Relaxed point defects in HfZr2N3 (P-3m1)

Each is one defect in a periodic cell, named by the atoms that it adds and removes. Nearby atoms may have rearranged, and its site needn't be the most stable one. Unless it was free, the lattice is the bulk crystal's, which may come from another functional.

Nb in place of one Hf atom (Hf8N27NbZr18), relaxed in r2SCAN:
54
Lattice="9.6825 0 0 -4.8412 8.3853 0 4.8412 2.7951 7.9206" pbc="T T T"
Nb 0.005 0.003 0.002
Hf 3.203 0.003 0.002
Hf 6.488 0.003 0.002
Hf -1.595 2.773 0.002
Hf 1.604 2.773 0.002
Hf 4.846 2.798 0.006
Hf -3.237 5.617 0.002
Hf 3.246 5.617 0.002
N 4.846 0.924 1.261
N 1.66 0.959 1.286
N 8.031 0.959 1.286
N 0.005 3.721 1.262
N 3.223 3.735 1.261
N 6.469 3.734 1.261
N -1.617 6.529 1.262
N 1.626 6.529 1.262
N 4.846 6.476 1.286
Zr 9.687 1.841 2.625
Zr 3.253 7.469 2.626
Zr 6.438 7.469 2.625
Zr 3.245 1.873 2.665
Zr 6.447 1.873 2.665
Zr 4.846 4.646 2.665
Zr 1.613 4.664 2.654
Zr 8.078 4.664 2.654
Zr 0.005 7.45 2.654
N 1.618 2.797 3.962
N 4.846 2.798 3.97
N 8.073 2.797 3.962
N 0.004 5.593 3.962
N 3.233 5.593 3.962
N 6.459 5.593 3.962
N -1.61 8.388 3.962
N 1.619 8.388 3.962
N 4.846 8.388 3.954
Zr 3.254 3.717 5.298
Zr 6.438 3.717 5.298
Zr 9.687 3.735 5.27
Zr 1.613 6.521 5.27
Zr 4.846 6.539 5.259
Zr 8.079 6.522 5.27
Zr 0.005 9.344 5.298
Zr 3.245 9.312 5.259
Zr 6.446 9.312 5.259
N 4.846 4.709 6.638
N 1.66 10.227 6.638
N 8.031 10.227 6.638
N 8.066 4.657 6.662
N 11.309 4.657 6.662
N 3.223 7.451 6.663
N 6.469 7.451 6.663
N 9.687 7.465 6.662
N 4.846 10.262 6.663
Hf 4.846 8.388 7.918

Nb in place of one Zr atom (Hf9N27NbZr17), relaxed in r2SCAN:
54
Lattice="9.6825 0 0 -4.8412 8.3853 0 4.8412 2.7951 7.9206" pbc="T T T"
Hf 9.682 0.014 0.016
Hf 1.602 2.788 0.016
Hf 4.841 2.796 0.004
Hf 8.081 2.788 0.016
Hf 3.229 5.59 0.004
Hf 6.454 5.59 0.004
N 1.622 0.927 1.26
N 4.841 0.938 1.268
N 8.06 0.927 1.26
N 0 3.736 1.26
N 3.222 3.724 1.265
N 6.46 3.724 1.265
N -1.619 6.519 1.268
N 1.619 6.519 1.268
N 4.841 6.528 1.265
Nb 9.682 1.863 2.645
Zr 0 7.454 2.649
Zr 3.199 1.864 2.651
Zr 6.484 1.864 2.651
Zr 1.6 4.634 2.651
Zr 8.083 4.634 2.651
Zr 4.841 4.658 2.651
Zr 3.242 7.478 2.651
Zr 6.44 7.478 2.651
N 4.841 2.785 3.951
N 8.066 2.797 3.971
N 11.299 2.797 3.971
N 3.219 5.595 3.951
N 6.464 5.595 3.951
N 9.682 5.581 3.958
N 1.621 8.39 3.958
N 4.841 8.382 3.971
N 8.061 8.39 3.958
Zr 3.243 3.736 5.275
Zr 6.44 3.736 5.275
Zr 9.682 3.715 5.254
Zr 1.612 6.523 5.265
Zr 4.841 6.504 5.275
Zr 8.071 6.523 5.265
Zr 0 9.315 5.265
Zr 3.238 9.323 5.254
Zr 6.445 9.323 5.254
N 4.841 4.658 6.663
N 8.07 4.656 6.655
N 11.294 4.656 6.655
N 3.229 7.456 6.655
N 6.454 7.456 6.655
N 9.682 7.454 6.658
N 1.617 10.248 6.655
N 4.841 10.249 6.658
N 8.066 10.248 6.655
Hf 4.841 8.389 7.919
Hf 3.231 11.179 7.919
Hf 6.452 11.179 7.919

Nb in place of one N atom (Hf9N26NbZr18), relaxed in r2SCAN:
54
Lattice="9.6825 0 0 -4.8412 8.3853 0 4.8412 2.7951 7.9206" pbc="T T T"
Hf 6.447 0.041 0.048
Hf 1.617 2.797 0.015
Hf 4.822 2.784 0.005
Hf 3.26 5.563 0.047
Hf -1.61 8.387 0.015
Hf 4.851 8.39 0.105
N 7.987 0.981 1.227
N 6.435 3.716 1.24
N 0.018 3.824 1.158
N 4.843 6.426 1.227
N -1.52 6.488 1.158
N 1.605 0.927 1.296
N 4.801 0.931 1.282
N 3.207 3.693 1.282
N 1.631 6.532 1.285
Zr 9.389 2.157 2.501
Zr 6.562 7.052 2.502
Zr 8.082 4.666 2.622
Zr 3.179 1.835 2.705
Zr 6.392 1.857 2.659
Zr 4.804 4.607 2.659
Zr 1.606 4.654 2.654
Zr -0.007 7.449 2.654
Zr 3.238 7.46 2.66
Nb 5.463 8.743 3.663
N 4.812 2.778 3.999
N 11.254 2.787 3.981
N 7.97 2.859 4.012
N 6.461 5.472 4.012
N 3.228 5.568 3.958
N 9.678 5.588 3.964
N 1.595 8.396 3.958
N 8.041 8.353 3.981
Zr 1.624 6.527 5.246
Zr 3.219 3.718 5.297
Zr 6.425 3.709 5.305
Zr 9.695 3.729 5.265
Zr 4.852 6.54 5.253
Zr 8.077 6.532 5.265
Zr -0.012 9.314 5.297
Zr 3.249 9.317 5.253
Zr 6.582 9.39 5.629
N 3.231 7.456 6.628
N 8.05 4.648 6.651
N 4.837 4.66 6.667
N 11.273 4.665 6.654
N 6.501 7.406 6.709
N 9.677 7.43 6.653
N 1.613 10.244 6.667
N 4.823 10.313 6.709
N 8.172 10.308 6.772
Hf 3.197 5.607 7.86
Hf 1.613 8.351 7.86
Hf 4.84 8.384 7.887

Cr in place of one Hf atom (CrHf8N27Zr18, net moment 2.6 μB), relaxed in r2SCAN:
54
Lattice="9.6825 0 0 -4.8412 8.3853 0 4.8412 2.7951 7.9206" pbc="T T T"
Cr 0.004 0.002 0.001
Hf 3.211 0.003 0.002
Hf 6.48 0.002 0.001
Hf -1.599 2.78 0.002
Hf 1.608 2.78 0.002
Hf 4.846 2.798 0.013
Hf -3.233 5.61 0.002
Hf 3.242 5.61 0.001
N 1.579 0.911 1.237
N 8.113 0.911 1.237
N 4.846 6.57 1.237
N 4.846 0.931 1.263
N 0.005 3.726 1.262
N 3.23 3.731 1.263
N 6.462 3.731 1.263
N -1.612 6.526 1.262
N 1.621 6.526 1.262
Zr 9.687 1.856 2.64
Zr 1.618 4.661 2.648
Zr 8.074 4.661 2.648
Zr 0.004 7.456 2.648
Zr 3.241 7.461 2.638
Zr 6.451 7.461 2.64
Zr 3.253 1.878 2.669
Zr 6.439 1.878 2.67
Zr 4.846 4.637 2.67
N 4.845 8.387 3.944
N 1.622 2.793 3.963
N 4.845 2.797 3.979
N 8.07 2.793 3.962
N 0.005 5.593 3.962
N 3.238 5.593 3.962
N 6.454 5.593 3.962
N -1.611 8.393 3.963
N 1.621 8.393 3.962
Zr 3.241 3.724 5.286
Zr 6.451 3.724 5.285
Zr 9.687 3.73 5.275
Zr 1.618 6.524 5.276
Zr 4.846 6.549 5.254
Zr 8.074 6.524 5.275
Zr 0.004 9.33 5.285
Zr 3.253 9.307 5.254
Zr 6.439 9.307 5.253
N 4.846 4.616 6.687
N 8.071 4.66 6.662
N 11.304 4.66 6.661
N 3.23 7.455 6.661
N 6.462 7.454 6.661
N 9.687 7.459 6.661
N 1.579 10.274 6.687
N 4.845 10.254 6.661
N 8.112 10.274 6.687
Hf 4.846 8.388 7.911

Cr in place of one Zr atom (CrHf9N27Zr17, net moment 2.5 μB), relaxed in r2SCAN:
54
Lattice="9.6825 0 0 -4.8412 8.3853 0 4.8412 2.7951 7.9206" pbc="T T T"
Hf 0.005 0.014 0.016
Hf -1.599 2.792 0.016
Hf 1.609 2.792 0.016
Hf 4.846 2.795 0.003
Hf -3.22 5.594 0.003
Hf 3.229 5.594 0.003
N 4.846 0.932 1.268
N 1.571 0.962 1.308
N 8.12 0.962 1.307
N 0.005 3.675 1.307
N 3.228 3.727 1.269
N 6.464 3.727 1.269
N -1.607 6.526 1.268
N 1.617 6.525 1.267
N 4.846 6.53 1.269
Zr 0.005 7.456 2.641
Zr 3.225 1.866 2.658
Zr 6.467 1.866 2.658
Cr 9.687 1.866 2.652
Zr 1.615 4.655 2.658
Zr 4.846 4.661 2.651
Zr 8.077 4.655 2.658
Zr 3.236 7.462 2.658
Zr 6.456 7.462 2.658
N 8.145 2.756 3.896
N 11.229 2.756 3.897
N 4.846 8.471 3.896
N 4.846 2.8 3.959
N 0.005 5.588 3.961
N 3.235 5.591 3.959
N 6.457 5.591 3.959
N -1.613 8.39 3.961
N 1.623 8.39 3.961
Zr 3.25 3.74 5.286
Zr 6.442 3.74 5.286
Zr 9.687 3.713 5.264
Zr 1.615 6.527 5.265
Zr 4.846 6.504 5.286
Zr 8.077 6.527 5.265
Zr 0.005 9.315 5.265
Zr 3.246 9.328 5.264
Zr 6.445 9.328 5.264
N 4.846 4.661 6.666
N 8.066 4.659 6.662
N 11.308 4.659 6.662
N 3.237 7.451 6.662
N 6.454 7.451 6.662
N 9.687 7.456 6.665
N 1.617 10.258 6.662
N 4.846 10.251 6.658
N 8.075 10.258 6.662
Hf 4.846 8.409 7.909
Hf 3.25 11.173 7.909
Hf 6.442 11.173 7.909

Cr in place of one N atom (CrHf9N26Zr18), relaxed in r2SCAN:
54
Lattice="9.6825 0 0 -4.8412 8.3853 0 4.8412 2.7951 7.9206" pbc="T T T"
Hf 3.227 -0.001 0
Hf 6.455 -0.001 0
Hf -1.613 2.795 0
Hf 1.613 2.795 0
Hf 4.841 2.795 0
Hf -3.227 5.591 0
Hf 3.227 5.591 0
Hf 4.841 8.385 0.108
N 1.667 0.962 1.231
N 8.015 0.962 1.231
N 0 3.771 1.224
N -1.575 6.5 1.224
N 1.575 6.5 1.224
N 4.841 6.46 1.231
N 4.841 0.948 1.268
N 3.241 3.719 1.268
N 6.441 3.719 1.268
Zr 9.682 1.935 2.616
Zr 1.609 4.661 2.626
Zr 8.073 4.661 2.626
Zr 0 7.448 2.626
Zr 3.165 7.418 2.616
Zr 6.517 7.418 2.616
Zr 3.204 1.85 2.671
Zr 6.478 1.85 2.671
Zr 4.841 4.685 2.671
N 4.841 2.795 3.951
N 1.654 2.865 3.96
N 8.028 2.865 3.96
N 3.187 5.52 3.96
N 6.495 5.52 3.96
N 9.682 5.59 3.97
N -1.533 8.385 3.96
N 1.533 8.385 3.96
Cr 4.841 8.385 3.96
Zr 9.682 3.7 5.25
Zr 1.637 6.535 5.25
Zr 8.045 6.535 5.25
Zr 3.232 3.724 5.294
Zr 6.451 3.724 5.294
Zr 4.841 6.45 5.305
Zr 0 9.322 5.294
Zr 3.165 9.353 5.305
Zr 6.517 9.353 5.305
N 4.841 4.614 6.697
N 8.082 4.666 6.653
N 11.283 4.666 6.653
N 3.174 7.423 6.689
N 6.508 7.423 6.689
N 9.682 7.438 6.653
N 1.575 10.271 6.697
N 4.841 10.31 6.689
N 8.107 10.271 6.697
Hf 4.841 8.385 7.813

Y in place of one Hf atom (Hf8N27YZr18), relaxed in r2SCAN:
54
Lattice="9.6825 0 0 -4.8412 8.3853 0 4.8412 2.7951 7.9206" pbc="T T T"
Y 0.005 0.003 0.002
Hf 3.239 0.002 0.002
Hf 6.453 0.003 0.002
Hf -1.612 2.803 0.002
Hf 1.622 2.804 0.002
Hf 4.846 2.798 0.01
Hf -3.22 5.587 0.002
Hf 3.229 5.587 0.002
N 4.846 0.932 1.27
N 1.686 0.974 1.307
N 8.005 0.974 1.308
N 0.005 3.735 1.264
N 3.23 3.73 1.27
N 6.461 3.73 1.27
N 4.846 6.446 1.308
N -1.604 6.522 1.264
N 1.613 6.521 1.264
Zr 3.244 1.873 2.672
Zr 6.447 1.873 2.672
Zr 9.687 1.875 2.653
Zr 4.846 4.647 2.672
Zr 1.617 4.662 2.651
Zr 8.075 4.662 2.651
Zr 0.005 7.454 2.651
Zr 3.224 7.451 2.652
Zr 6.468 7.452 2.652
N 4.846 8.388 3.935
N 1.618 2.797 3.962
N 4.846 2.798 3.988
N 8.073 2.798 3.962
N 0.005 5.593 3.962
N 3.232 5.593 3.962
N 6.46 5.593 3.962
N -1.609 8.388 3.962
N 1.618 8.388 3.962
Zr 3.225 3.734 5.272
Zr 6.467 3.734 5.272
Zr 9.687 3.731 5.272
Zr 1.617 6.524 5.272
Zr 4.846 6.539 5.252
Zr 8.075 6.524 5.272
Zr 0.005 9.311 5.272
Zr 3.245 9.312 5.252
Zr 6.447 9.312 5.252
N 4.846 4.74 6.617
N 1.687 10.212 6.617
N 8.005 10.212 6.616
N 8.079 4.664 6.66
N 11.295 4.664 6.66
N 9.687 7.45 6.66
N 3.23 7.455 6.654
N 6.461 7.455 6.654
N 4.846 10.253 6.654
Hf 4.846 8.388 7.914

Y in place of one Zr atom (Hf9N27YZr17), relaxed in r2SCAN:
54
Lattice="9.6825 0 0 -4.8412 8.3853 0 4.8412 2.7951 7.9206" pbc="T T T"
Hf 4.841 2.797 0
Hf 3.229 5.589 0
Hf 6.454 5.589 0
N 1.648 0.912 1.237
N 8.034 0.912 1.237
N 0 3.766 1.237
N 4.841 0.928 1.258
N 3.231 3.729 1.264
N 6.452 3.729 1.264
N -1.61 6.524 1.258
N 1.61 6.524 1.258
N 4.841 6.518 1.264
Y 9.682 1.863 2.643
Zr 4.841 4.658 2.649
Zr 0 7.454 2.645
Zr 3.244 1.865 2.654
Zr 6.438 1.865 2.654
Zr 1.623 4.673 2.654
Zr 8.059 4.673 2.654
Zr 3.22 7.438 2.654
Zr 6.462 7.438 2.654
N 1.651 2.817 3.99
N 4.841 2.801 3.967
N 8.031 2.817 3.99
N 0 5.596 3.959
N 3.232 5.587 3.967
N 6.45 5.587 3.967
N 4.841 8.342 3.99
N -1.609 8.382 3.959
N 1.609 8.382 3.959
Zr 3.239 3.734 5.282
Zr 6.443 3.734 5.282
Zr 9.682 3.734 5.274
Zr 1.609 6.525 5.267
Zr 4.841 6.508 5.282
Zr 8.074 6.525 5.267
Zr 0 9.311 5.267
Zr 3.221 9.313 5.274
Zr 6.461 9.313 5.274
N 4.841 10.249 6.641
N 4.841 4.658 6.679
N 8.068 4.659 6.655
N 11.297 4.659 6.655
N 3.227 7.453 6.655
N 6.455 7.453 6.655
N 9.682 7.454 6.657
N 1.613 10.249 6.655
N 8.069 10.249 6.655
Hf 8.076 2.791 7.908
Hf 11.288 2.791 7.908
Hf 6.463 5.595 7.916
Hf 12.902 5.595 7.916
Hf 4.841 8.394 7.908
Hf 9.682 11.171 7.916

Y in place of one N atom (Hf9N26YZr18), relaxed in r2SCAN:
54
Lattice="9.6825 0 0 -4.8412 8.3853 0 4.8412 2.7951 7.9206" pbc="T T T"
Hf 1.612 2.801 0.003
Hf -1.61 8.381 0.004
Hf 6.44 0.037 0.053
Hf 3.252 5.559 0.053
Hf 4.846 8.388 0.136
N 0.004 3.837 1.148
N -1.517 6.471 1.148
N 7.977 0.98 1.226
N 6.415 3.704 1.24
N 4.837 6.418 1.226
N 1.629 0.941 1.302
N 4.813 0.932 1.278
N 3.214 3.702 1.278
N 1.608 6.519 1.281
Zr 9.375 2.206 2.468
Zr 6.598 7.015 2.468
Zr 8.076 4.663 2.63
Zr 3.268 1.887 2.674
Zr 6.412 1.856 2.668
Zr 4.813 4.625 2.668
Zr 1.607 4.657 2.656
Zr -0.005 7.448 2.656
Zr 3.203 7.439 2.651
Y 5.632 8.841 3.598
N 4.828 2.787 4.014
N 11.274 2.77 3.961
N 7.961 2.853 4.02
N 6.451 5.467 4.021
N 3.208 5.55 3.961
N 9.672 5.584 3.984
N 1.57 8.388 3.961
N 8.037 8.379 3.96
Zr 1.618 6.525 5.241
Zr 3.214 3.726 5.303
Zr 6.419 3.707 5.304
Zr 9.686 3.688 5.255
Zr 4.818 6.489 5.29
Zr 8.037 6.544 5.255
Zr -0.007 9.305 5.303
Zr 3.188 9.313 5.291
Zr 6.626 9.416 5.667
N 8.056 4.651 6.648
N 11.257 4.671 6.648
N 3.202 7.439 6.64
N 9.674 7.414 6.648
N 4.838 4.637 6.683
N 6.5 7.402 6.713
N 1.593 10.257 6.682
N 4.818 10.314 6.713
N 8.179 10.312 6.798
Hf 3.197 5.602 7.867
Hf 9.661 5.578 7.92
Hf 1.609 8.352 7.866
Hf 4.834 8.381 7.856

Ta in place of one Hf atom (Hf8N27TaZr18), relaxed in r2SCAN:
54
Lattice="9.6825 0 0 -4.8412 8.3853 0 4.8412 2.7951 7.9206" pbc="T T T"
Ta 0 0 0
Hf 3.211 0 0
Hf 6.471 0 0
Hf -1.606 2.781 0
Hf 1.606 2.781 0
Hf -3.236 5.604 0
Hf 0 5.59 0.002
Hf 3.236 5.604 0
N 1.613 0.931 1.258
N 4.841 0.926 1.259
N 8.069 0.931 1.258
N 0 3.719 1.262
N 3.223 3.73 1.259
N 6.46 3.73 1.259
N -1.62 6.526 1.262
N 1.62 6.526 1.262
N 4.841 6.523 1.258
Zr 9.682 1.849 2.639
Zr 3.24 7.461 2.639
Zr 6.442 7.461 2.639
Zr 3.227 1.863 2.652
Zr 6.455 1.863 2.652
Zr 1.612 4.659 2.653
Zr 4.841 4.659 2.652
Zr 8.07 4.659 2.653
Zr 0 7.452 2.653
N 1.614 2.795 3.96
N 4.841 2.795 3.951
N 8.069 2.795 3.96
N 0 5.59 3.96
N 3.228 5.59 3.96
N 6.455 5.59 3.96
N -1.614 8.385 3.96
N 1.614 8.385 3.96
N 4.841 8.385 3.969
Zr 3.24 3.72 5.282
Zr 6.442 3.72 5.282
Zr 9.682 3.729 5.268
Zr 1.612 6.521 5.268
Zr 4.841 6.521 5.269
Zr 8.07 6.521 5.268
Zr 0 9.331 5.282
Zr 3.227 9.317 5.269
Zr 6.455 9.317 5.269
N 4.841 4.658 6.662
N 8.062 4.655 6.659
N 11.303 4.655 6.659
N 3.223 7.451 6.662
N 6.46 7.451 6.662
N 9.682 7.461 6.659
N 1.613 10.249 6.662
N 8.069 10.249 6.662
N 4.841 10.254 6.662
Hf 9.682 5.59 7.919

Ta in place of one Zr atom (Hf9N27TaZr17), relaxed in r2SCAN:
54
Lattice="9.6825 0 0 -4.8412 8.3853 0 4.8412 2.7951 7.9206" pbc="T T T"
Hf 0.005 0.009 0.005
Hf 3.23 0.004 0.008
Hf 6.461 0.003 0.008
Hf -1.603 2.795 0.005
Hf 1.613 2.795 0.005
Hf 4.846 2.798 0.004
Hf -3.223 5.593 0.004
Hf 0.005 5.591 0.008
Hf 3.232 5.593 0.004
N 4.846 0.938 1.27
N 1.589 0.951 1.285
N 8.102 0.951 1.285
N 0.005 3.696 1.285
N 3.227 3.726 1.265
N 6.465 3.726 1.265
N -1.612 6.522 1.27
N 1.622 6.523 1.27
N 4.846 6.531 1.265
Zr 3.216 1.865 2.651
Zr 6.476 1.865 2.651
Ta 9.687 1.866 2.665
Zr 1.609 4.648 2.651
Zr 8.083 4.648 2.651
Zr 4.846 4.661 2.653
Zr 0.005 7.456 2.657
Zr 3.239 7.471 2.651
Zr 6.453 7.471 2.651
N 8.103 2.781 3.942
N 11.271 2.78 3.941
N 4.846 8.422 3.942
N 4.846 2.792 3.954
N 0.005 5.586 3.962
N 3.227 5.596 3.954
N 6.464 5.596 3.955
N -1.615 8.391 3.962
N 1.624 8.391 3.962
Zr 3.229 3.727 5.264
Zr 6.463 3.728 5.265
Zr 9.687 3.723 5.266
Zr 1.62 6.523 5.269
Zr 4.846 6.528 5.264
Zr 8.072 6.523 5.268
Zr 0.005 9.321 5.268
Zr 3.237 9.323 5.267
Zr 6.455 9.323 5.266
N 4.846 4.661 6.645
N 8.074 4.659 6.66
N 11.3 4.659 6.66
N 3.234 7.458 6.66
N 6.458 7.458 6.659
N 9.687 7.456 6.66
N 1.62 10.252 6.66
N 4.846 10.251 6.671
N 8.071 10.252 6.66

Ta in place of one N atom (Hf9N26TaZr18), relaxed in r2SCAN:
54
Lattice="9.6825 0 0 -4.8412 8.3853 0 4.8412 2.7951 7.9206" pbc="T T T"
Hf 1.606 2.791 0.052
Hf 4.841 2.825 0.05
Hf 8.076 2.791 0.052
Hf 3.253 5.575 0.05
Hf 6.429 5.575 0.05
Hf 4.841 8.394 0.052
N 1.615 0.931 1.303
N 8.067 0.931 1.303
N 4.841 0.966 1.269
N 0 3.729 1.303
N 3.234 3.731 1.309
N 6.448 3.731 1.309
N -1.644 6.505 1.269
N 1.644 6.505 1.269
N 4.841 6.514 1.309
Zr 0 7.454 2.544
Zr 3.216 1.873 2.651
Zr 6.466 1.873 2.651
Zr 9.682 1.863 2.748
Zr 1.616 4.644 2.651
Zr 8.066 4.644 2.651
Zr 4.841 4.658 2.695
Zr 3.241 7.459 2.651
Zr 6.441 7.459 2.651
N 0 5.699 3.791
N -1.519 8.331 3.791
N 1.519 8.331 3.791
N 4.841 2.793 3.979
N 8.082 2.788 4.041
N 11.283 2.788 4.041
N 3.226 5.591 3.979
N 6.457 5.591 3.979
N 4.841 8.4 4.041
Zr 3.213 3.719 5.282
Zr 6.469 3.719 5.282
Zr 9.682 4.185 5.341
Zr 1.598 6.531 5.263
Zr 4.841 6.538 5.282
Zr 8.084 6.531 5.263
Zr 2.831 9.088 5.341
Zr 6.851 9.088 5.341
Zr 0 9.299 5.263
Ta 4.841 10.249 5.782
N 4.841 4.658 6.68
N 8.014 4.744 6.72
N 11.351 4.744 6.72
N 3.181 7.364 6.72
N 6.501 7.364 6.72
N 9.682 7.454 6.696
N 1.513 10.253 6.72
N 8.17 10.253 6.72
Hf 8.095 2.78 7.857
Hf 11.27 2.78 7.857
Hf 4.841 8.415 7.857
